Relaxed structures: MoSSe on MoSi2N4

In the stack, the two sheets are strained by up to about 3% to share a cell.

The stack (Mo7N16S3Se3Si8), relaxed in r2SCAN+rVV10:
37
Lattice="5.6977 0 0 -2.8488 4.9343 0 0 0 27.5596" pbc="T T F"
N 1.424 0.822 6.98
N 4.273 0.822 6.98
N 0 3.29 6.98
N 2.849 3.29 6.98
Si 0 1.645 7.489
Si 2.849 1.645 7.489
Si -1.425 4.112 7.489
Si 1.424 4.112 7.489
N 0 1.645 9.222
N 2.849 1.645 9.221
N -1.425 4.112 9.222
N 1.424 4.112 9.222
Mo 0 0 10.48
Mo 2.849 0 10.479
Mo -1.425 2.467 10.479
Mo 1.424 2.467 10.479
N -0.001 1.645 11.738
N 2.849 1.644 11.736
N -1.423 4.112 11.737
N 1.424 4.112 11.737
Si -0.002 1.645 13.468
Si 2.849 1.644 13.465
Si -1.423 4.113 13.466
Si 1.425 4.111 13.466
N 1.423 0.824 13.976
N 4.272 0.821 13.978
N 0.001 3.291 13.981
N 2.851 3.289 13.973
Se 2.211 0.166 17.36
Se -0.638 1.817 17.36
Se 2.203 3.46 17.362
Mo 0.311 0.17 19.037
Mo 3.159 1.815 19.036
Mo 0.31 3.46 19.04
S 2.211 0.171 20.544
S -0.638 1.814 20.544
S 2.212 3.46 20.544
